Relaxed surfaces of CdMg4Te5 (Cm)

Miller indices refer to the conventional cell with roughly a = 14.9 Å, b = 4.5 Å, c = 11.0 Å, beta = 119.5°. A slab's termination, or an adsorbate's site, needn't be the most stable one. Unless it was free, the lattice is the bulk crystal's, which may come from another functional.

A (010) slab (5 Cd, 20 Mg and 25 Te atoms), relaxed in r2SCAN+rVV10:
50
Lattice="11.0241 0 0 3.6585 12.9887 0 0 0 23.3967" pbc="T T F"
Te 8.237 7.761 6.812
Te 4.557 2.544 6.877
Te 11.886 5.146 6.883
Te 4.548 10.298 6.87
Te 11.852 12.929 6.872
Mg 7.166 2.35 7.566
Mg 3.472 4.925 7.564
Mg 10.831 7.538 7.572
Mg 7.156 10.127 7.574
Cd 14.483 12.703 7.626
Mg 3.793 1.432 9.29
Mg 11.113 4.053 9.299
Cd 7.457 6.668 9.274
Mg 3.756 9.219 9.29
Mg 11.098 11.828 9.295
Te 1.019 1.436 9.412
Te 8.343 3.978 9.415
Te 4.628 6.583 9.408
Te 12 9.199 9.404
Te 8.316 11.783 9.41
Cd 0.069 0.09 11.698
Te 8.266 0.06 11.698
Te 4.628 2.647 11.698
Mg 7.41 2.712 11.698
Mg 3.747 5.288 11.698
Te 11.981 5.258 11.698
Te 8.339 7.893 11.698
Mg 11.121 7.905 11.698
Te 4.626 10.399 11.698
Mg 7.403 10.511 11.698
Te 1.019 1.436 13.984
Te 8.343 3.978 13.982
Te 4.628 6.583 13.989
Te 12 9.199 13.992
Te 8.316 11.783 13.987
Mg 3.793 1.432 14.107
Mg 11.113 4.053 14.098
Cd 7.457 6.668 14.122
Mg 3.756 9.219 14.107
Mg 11.098 11.828 14.101
Mg 7.166 2.35 15.831
Mg 3.472 4.925 15.833
Mg 10.831 7.538 15.824
Mg 7.156 10.127 15.823
Cd 14.483 12.703 15.77
Te 4.557 2.544 16.519
Te 11.886 5.146 16.514
Te 4.548 10.298 16.527
Te 11.852 12.929 16.525
Te 8.237 7.761 16.585

A (11-4) slab (5 Cd, 20 Mg and 25 Te atoms), relaxed in r2SCAN+rVV10 with the first 10 atoms held:
50
Lattice="7.7988 0 0 2.6195 18.3901 0 0 0 23.46" pbc="T T F"
Mg 3.883 0.005 11.737
Te 3.894 2.754 11.725
Te 1.306 6.436 11.736
Mg 6.511 7.342 11.717
Te 6.499 10.09 11.691
Mg 3.915 11.026 11.727
Te 3.957 13.772 11.729
Cd 9.118 14.704 11.726
Mg 1.308 3.685 11.751
Te 9.098 17.496 11.769
Te 4.065 2.84 6.912
Te 1.442 6.571 6.926
Te 6.628 10.198 6.927
Te 4.04 13.885 6.934
Te 9.221 17.545 6.86
Mg 4.228 0.23 7.614
Mg 6.826 7.588 7.617
Mg 4.246 11.276 7.622
Mg 9.448 14.951 7.612
Cd 1.67 3.939 7.682
Mg 5.132 3.635 9.336
Mg 7.76 10.986 9.324
Mg 5.154 14.671 9.336
Cd 10.323 18.322 9.315
Mg 2.547 7.323 9.351
Te 7.78 13.763 9.421
Te 7.759 2.755 9.506
Te 5.176 6.414 9.452
Te 2.592 10.103 9.46
Te 5.216 17.444 9.464
Te 7.781 2.744 14.013
Te 5.163 6.394 13.952
Te 2.615 10.081 13.997
Te 7.776 13.772 14.031
Te 5.192 17.448 14.003
Mg 5.143 3.618 14.116
Mg 2.544 7.309 14.127
Cd 7.714 10.944 14.139
Mg 5.151 14.669 14.123
Mg 10.368 18.354 14.144
Mg 4.232 0.223 15.842
Mg 1.639 3.904 15.849
Cd 6.852 7.582 15.794
Mg 4.24 11.262 15.846
Mg 9.455 14.94 15.843
Te 4.032 2.834 16.521
Te 1.47 6.517 16.549
Te 4.046 13.873 16.528
Te 9.241 17.549 16.534
Te 6.618 10.197 16.612

A (30-2) slab (5 Cd, 20 Mg and 25 Te atoms), relaxed in r2SCAN+rVV10 with the first 10 atoms held:
50
Lattice="4.5084 0 0 0 31.7998 0 0 0 23.4509" pbc="T T F"
Mg 2.254 3.186 11.723
Te 0 7.95 11.712
Mg 2.254 9.523 11.711
Te 0 14.345 11.693
Mg 2.254 15.916 11.719
Te 0 20.617 11.724
Cd 2.254 22.267 11.722
Te 0 27.023 11.724
Mg 2.254 28.601 11.736
Te 0 1.618 11.758
Te 0 1.435 6.86
Te 0 7.732 6.91
Te 0 14.176 6.917
Te 0 20.534 6.928
Te 0 26.882 6.913
Mg 2.254 2.744 7.601
Mg 2.254 15.503 7.605
Mg 2.254 21.86 7.618
Mg 2.254 28.216 7.586
Cd 2.254 9.097 7.692
Cd 0 0.106 9.327
Mg 0 6.404 9.344
Mg 0 12.809 9.313
Mg 0 19.149 9.314
Mg 0 25.532 9.327
Te 2.254 4.769 9.438
Te 2.254 17.527 9.447
Te 2.254 23.911 9.424
Te 2.254 11.193 9.49
Te 2.254 30.204 9.463
Te 2.254 4.847 13.952
Te 2.254 11.124 13.987
Te 2.254 17.497 14.006
Te 2.254 23.905 14.027
Te 2.254 30.231 13.991
Mg 0 0.055 14.11
Mg 0 6.464 14.13
Cd 0 12.828 14.117
Mg 0 19.128 14.124
Mg 0 25.524 14.116
Cd 2.254 2.751 15.75
Mg 2.254 15.468 15.841
Mg 2.254 21.841 15.82
Mg 2.254 28.216 15.842
Mg 2.254 9.143 15.869
Te 0 1.39 16.54
Te 0 7.807 16.538
Te 0 20.514 16.509
Te 0 26.888 16.523
Te 0 14.16 16.585

A (510) slab (5 Cd, 20 Mg and 25 Te atoms), relaxed in r2SCAN+rVV10 with the first 10 atoms held:
50
Lattice="11.0241 0 0 -3.6828 13.0081 0 0 0 23.4573" pbc="T T F"
Mg -0.002 0.01 11.738
Te 8.269 0.019 11.723
Te 0.883 2.612 11.738
Cd 3.679 2.614 11.733
Te 4.632 5.24 11.692
Mg 7.378 5.223 11.721
Mg 0.002 7.818 11.733
Te 8.278 7.823 11.724
Mg 3.678 10.432 11.71
Te 0.935 10.4 11.766
Te 0.834 10.553 6.848
Te 8.191 0.143 6.928
Te 0.847 2.727 6.933
Te 4.517 5.339 6.921
Te 8.138 7.956 6.926
Mg 10.804 0.337 7.612
Mg 3.452 2.951 7.617
Mg 7.121 5.541 7.62
Mg 3.434 10.762 7.603
Cd -0.253 8.166 7.672
Mg 7.416 1.262 9.335
Mg 0.054 3.844 9.33
Mg 3.725 6.47 9.313
Mg 7.376 9.058 9.347
Cd 0.062 11.617 9.328
Te 4.645 1.291 9.431
Te 4.591 9.107 9.442
Te 8.303 3.897 9.455
Te 0.955 6.471 9.498
Te -2.767 11.69 9.469
Te 4.631 1.279 14.036
Te 8.278 3.907 13.998
Te 0.921 6.487 14
Te 4.647 9.108 13.955
Te -2.741 11.702 13.997
Mg 7.41 1.267 14.108
Mg 0.036 3.859 14.128
Cd 3.749 6.43 14.143
Mg 7.417 9.061 14.121
Mg 0.035 11.664 14.125
Mg 10.808 0.349 15.838
Mg 3.448 2.961 15.838
Mg 7.113 5.559 15.843
Mg -0.22 8.141 15.848
Cd 3.425 10.798 15.775
Te 8.195 0.195 16.537
Te 0.84 2.743 16.523
Te 8.191 7.944 16.525
Te 0.8 10.554 16.544
Te 4.521 5.33 16.599

A (010) slab (8 Cd, 32 Mg and 40 Te atoms), relaxed in r2SCAN+rVV10 with the first 20 atoms held:
80
Lattice="11.0241 0 0 3.6585 12.9887 0 0 0 30.1593" pbc="T T F"
Te 0.949 1.341 13.953
Mg 3.695 1.307 13.953
Te 8.276 3.853 13.953
Mg 11.019 3.917 13.953
Te 4.541 6.483 13.953
Cd 7.337 6.489 13.953
Mg 3.661 9.087 13.953
Te 11.937 9.097 13.953
Te 8.245 11.696 13.953
Mg 10.997 11.679 13.953
Te 4.595 2.602 16.207
Mg 7.344 2.593 16.207
Mg 3.656 5.185 16.207
Te 11.927 5.202 16.207
Te 8.291 7.835 16.207
Mg 11.037 7.801 16.207
Te 4.593 10.348 16.207
Mg 7.337 10.412 16.207
Te 11.882 12.978 16.207
Cd 14.679 12.983 16.207
Te 8.165 7.663 6.731
Te 4.49 2.445 6.807
Te 11.825 5.058 6.814
Te 4.47 10.192 6.803
Te 11.779 12.822 6.804
Mg 7.093 2.24 7.52
Mg 3.406 4.821 7.52
Mg 10.751 7.439 7.522
Mg 7.075 10.016 7.531
Cd 14.402 12.589 7.592
Mg 3.711 1.321 9.205
Mg 11.037 3.943 9.212
Cd 7.383 6.554 9.181
Mg 3.669 9.103 9.211
Mg 11.011 11.71 9.214
Te 0.939 1.328 9.375
Te 8.268 3.867 9.376
Te 4.556 6.474 9.376
Te 11.915 9.085 9.375
Te 8.232 11.671 9.375
Te 4.561 2.55 11.599
Te 11.905 5.156 11.605
Te 8.257 7.787 11.603
Te 4.554 10.306 11.602
Te 11.853 12.94 11.604
Mg 7.337 2.594 11.667
Mg 3.661 5.175 11.667
Mg 11.03 7.789 11.675
Mg 7.324 10.399 11.678
Cd 14.671 12.976 11.678
Mg 3.689 1.295 18.484
Mg 11.007 3.905 18.481
Cd 7.33 6.482 18.481
Mg 3.654 9.088 18.492
Mg 11.002 11.67 18.492
Te 0.916 1.293 18.557
Te 8.237 3.812 18.558
Te 4.511 6.446 18.555
Te 11.903 9.045 18.56
Te 8.222 11.651 18.554
Te 4.574 2.59 20.785
Te 11.915 5.176 20.784
Te 8.28 7.822 20.784
Te 4.585 10.361 20.783
Te 11.897 12.969 20.784
Mg 7.352 2.609 20.948
Mg 3.67 5.216 20.946
Mg 7.354 10.437 20.947
Cd 0.042 0.06 20.978
Mg 11.053 7.815 20.954
Mg 3.41 0.945 22.637
Mg 10.758 3.522 22.629
Cd 7.061 6.095 22.568
Mg 3.41 8.734 22.639
Mg 10.747 11.316 22.639
Te 8.142 11.552 23.345
Te 0.823 1.169 23.428
Te 8.153 3.698 23.356
Te 4.438 6.328 23.356
Te 11.831 8.94 23.353

A (30-2) slab (8 Cd, 32 Mg and 40 Te atoms), relaxed in r2SCAN+rVV10 with the first 22 atoms held:
80
Lattice="4.5084 0 0 0 31.7998 0 0 0 30.2051" pbc="T T F"
Te 0 1.618 11.758
Te 2.254 4.805 13.944
Mg 0 6.376 13.97
Te 2.254 11.078 13.976
Cd 0 12.727 13.974
Te 2.254 17.484 13.975
Mg 0 19.061 13.987
Te 2.254 23.878 14.009
Mg 0 25.446 13.975
Te 2.254 30.211 13.963
Mg 0 31.784 13.962
Te 0 1.538 16.227
Cd 2.254 3.188 16.225
Te 0 7.944 16.227
Mg 2.254 9.521 16.239
Mg 2.254 15.907 16.226
Te 0 20.671 16.214
Mg 2.254 22.244 16.214
Te 0 27.066 16.196
Mg 2.254 28.637 16.222
Te 0 14.339 16.261
Te 2.254 17.526 18.447
Te 0 1.391 6.823
Te 0 7.713 6.817
Te 0 14.14 6.835
Te 0 20.498 6.855
Te 0 26.906 6.856
Mg 2.254 2.7 7.554
Cd 2.254 9.061 7.638
Mg 2.254 15.46 7.551
Mg 2.254 21.817 7.569
Mg 2.254 28.229 7.566
Mg 0 6.367 9.234
Mg 0 12.764 9.222
Mg 0 19.106 9.234
Mg 0 25.501 9.235
Cd 0 0.117 9.323
Te 2.254 4.737 9.38
Te 2.254 11.151 9.443
Te 2.254 17.483 9.398
Te 2.254 23.878 9.368
Te 2.254 30.211 9.454
Te 0 7.887 11.605
Te 0 14.283 11.6
Te 0 20.577 11.636
Te 0 26.973 11.635
Mg 2.254 3.211 11.699
Mg 2.254 9.513 11.689
Mg 2.254 15.904 11.694
Cd 2.254 22.268 11.697
Mg 2.254 28.594 11.71
Mg 0 6.358 18.503
Mg 0 12.694 18.491
Mg 0 19.124 18.496
Cd 0 25.439 18.494
Mg 0 31.777 18.517
Te 2.254 4.74 18.606
Te 2.254 11.073 18.564
Te 2.254 23.746 18.571
Te 2.254 30.152 18.572
Te 0 14.314 20.747
Te 0 1.571 20.798
Te 0 7.986 20.764
Te 0 20.649 20.815
Te 0 27.039 20.828
Cd 2.254 16.021 20.879
Mg 2.254 3.192 20.959
Mg 2.254 9.604 20.978
Mg 2.254 22.278 20.973
Mg 2.254 28.659 20.958
Cd 0 5.885 22.558
Mg 0 12.334 22.638
Mg 0 18.611 22.642
Mg 0 24.987 22.636
Mg 0 31.35 22.645
Te 2.254 11.01 23.348
Te 2.254 4.536 23.379
Te 2.254 17.302 23.375
Te 2.254 23.667 23.353
Te 2.254 30.031 23.356

A (11-4) slab (8 Cd, 32 Mg and 40 Te atoms), relaxed in r2SCAN+rVV10 with the first 22 atoms held:
80
Lattice="7.7988 0 0 2.6195 18.3901 0 0 0 30.2116" pbc="T T F"
Te 9.098 17.496 11.769
Te 5.196 6.407 13.942
Mg 0.005 0.002 14.002
Te 7.802 2.753 13.987
Mg 5.208 3.66 13.968
Mg 2.612 7.343 13.977
Te 2.654 10.089 13.979
Cd 7.815 11.021 13.976
Te 7.795 13.814 14.019
Mg 5.199 14.712 13.987
Te 5.21 17.461 13.975
Te 3.893 2.725 16.192
Mg 1.309 3.661 16.228
Te 1.351 6.406 16.23
Cd 6.512 7.338 16.227
Mg 3.896 11.03 16.238
Te 3.907 13.779 16.226
Te 9.118 17.461 16.237
Mg 6.524 18.367 16.219
Te 6.492 10.131 16.27
Mg 9.12 14.709 16.252
Te 5.209 17.432 18.443
Te 4.076 2.852 6.831
Te 1.459 6.569 6.846
Te 6.658 10.215 6.845
Te 9.237 17.567 6.839
Te 4.064 13.902 6.853
Mg 4.237 0.252 7.576
Cd 1.687 3.944 7.64
Mg 6.86 7.611 7.565
Mg 4.283 11.299 7.568
Mg 9.481 14.969 7.568
Mg 5.164 3.66 9.238
Mg 7.794 11.005 9.237
Mg 5.188 14.695 9.245
Mg 2.581 7.342 9.251
Cd 10.309 18.32 9.314
Te 5.209 6.436 9.403
Te 2.626 10.122 9.405
Te 7.811 13.782 9.379
Te 5.22 17.464 9.423
Te 7.779 2.761 9.469
Te 3.938 2.788 11.626
Te 1.354 6.466 11.635
Te 6.547 10.12 11.603
Te 4.002 13.797 11.635
Mg 3.86 0.015 11.709
Mg 1.313 3.688 11.724
Mg 6.521 7.345 11.69
Mg 3.922 11.024 11.697
Cd 9.131 14.682 11.708
Cd 5.214 3.659 18.498
Mg 2.606 7.349 18.515
Mg 7.831 11.024 18.529
Mg 5.234 14.662 18.489
Mg 10.399 18.38 18.506
Te 7.886 2.76 18.575
Te 5.238 6.474 18.609
Te 2.657 10.125 18.579
Te 7.867 13.802 18.588
Te 3.888 2.731 20.816
Te 1.318 6.423 20.804
Te 6.529 10.102 20.815
Te 3.912 13.754 20.757
Te 9.129 17.443 20.79
Cd 6.412 18.288 20.891
Mg 1.273 3.646 20.969
Mg 6.493 7.321 20.984
Mg 3.895 10.98 20.968
Mg 9.095 14.674 20.971
Mg 0.342 0.239 22.633
Mg 5.565 3.897 22.636
Mg 2.978 7.585 22.646
Cd 5.612 14.948 22.587
Mg 8.188 11.267 22.652
Te 7.949 2.839 23.358
Te 5.354 6.501 23.36
Te 2.771 10.189 23.361
Te 8.011 13.874 23.384
Te 5.347 17.565 23.384

A (510) slab (8 Cd, 32 Mg and 40 Te atoms), relaxed in r2SCAN+rVV10 with the first 22 atoms held:
80
Lattice="11.0241 0 0 -3.6828 13.0081 0 0 0 30.2098" pbc="T T F"
Te 0.935 10.4 11.766
Te 4.632 9.146 13.942
Te 4.618 1.299 14.016
Mg 7.361 1.33 13.961
Mg -0.002 3.916 13.988
Te 8.269 3.925 13.974
Te 0.883 6.518 13.989
Cd 3.679 6.521 13.984
Mg 7.378 9.129 13.972
Te -2.746 11.729 13.975
Mg 0.002 11.724 13.983
Mg 0.037 0.027 16.223
Te 8.315 0.044 16.193
Te 0.937 2.627 16.226
Mg 3.685 2.622 16.234
Mg 7.361 5.237 16.212
Mg -0.002 7.823 16.239
Te 8.269 7.831 16.224
Te 0.883 10.424 16.24
Cd 3.679 10.427 16.235
Te 4.618 5.205 16.267
Te 8.315 3.951 18.444
Te 4.493 5.348 6.847
Te 8.12 7.978 6.836
Te 0.821 10.584 6.818
Te 8.194 0.161 6.852
Te 0.833 2.747 6.854
Mg 10.802 0.361 7.571
Mg 3.432 2.961 7.577
Mg 7.092 5.575 7.564
Cd -0.281 8.196 7.623
Mg 3.423 10.795 7.561
Mg 7.4 1.295 9.241
Mg 0.027 3.878 9.237
Mg 3.7 6.495 9.226
Mg 7.355 9.095 9.246
Cd 0.076 11.613 9.322
Te 4.628 1.304 9.396
Te 8.277 3.932 9.401
Te 0.932 6.501 9.445
Te 4.574 9.131 9.399
Te -2.762 11.714 9.429
Te 8.252 0.069 11.628
Te 0.859 2.66 11.64
Te 4.597 5.279 11.604
Te 8.238 7.866 11.623
Mg 0.008 0.018 11.705
Cd 3.678 2.619 11.711
Mg 7.37 5.226 11.696
Mg -0.016 7.799 11.71
Mg 3.701 10.445 11.69
Cd 7.345 1.306 18.506
Mg 0.06 3.94 18.5
Mg 3.684 6.543 18.509
Mg 7.358 9.148 18.491
Mg -0.006 11.729 18.518
Te 4.532 1.362 18.585
Te 0.91 6.581 18.575
Te 4.586 9.164 18.609
Te -2.785 11.781 18.572
Te 8.315 7.832 20.744
Te 8.29 0.022 20.84
Te 0.921 2.645 20.802
Te 4.606 5.227 20.781
Te 0.923 10.448 20.807
Cd 7.443 5.135 20.895
Mg 0.044 0.008 20.954
Mg 3.702 2.609 20.972
Mg 0.058 7.809 20.969
Mg 3.698 10.406 20.976
Mg 7.106 1.705 22.642
Mg -0.241 4.306 22.641
Mg 3.462 6.875 22.639
Cd 7.093 9.518 22.567
Mg -0.238 12.108 22.644
Te 4.505 1.487 23.361
Te 8.187 4.077 23.38
Te 0.854 6.676 23.355
Te 4.478 9.277 23.378
Te -2.844 11.918 23.364
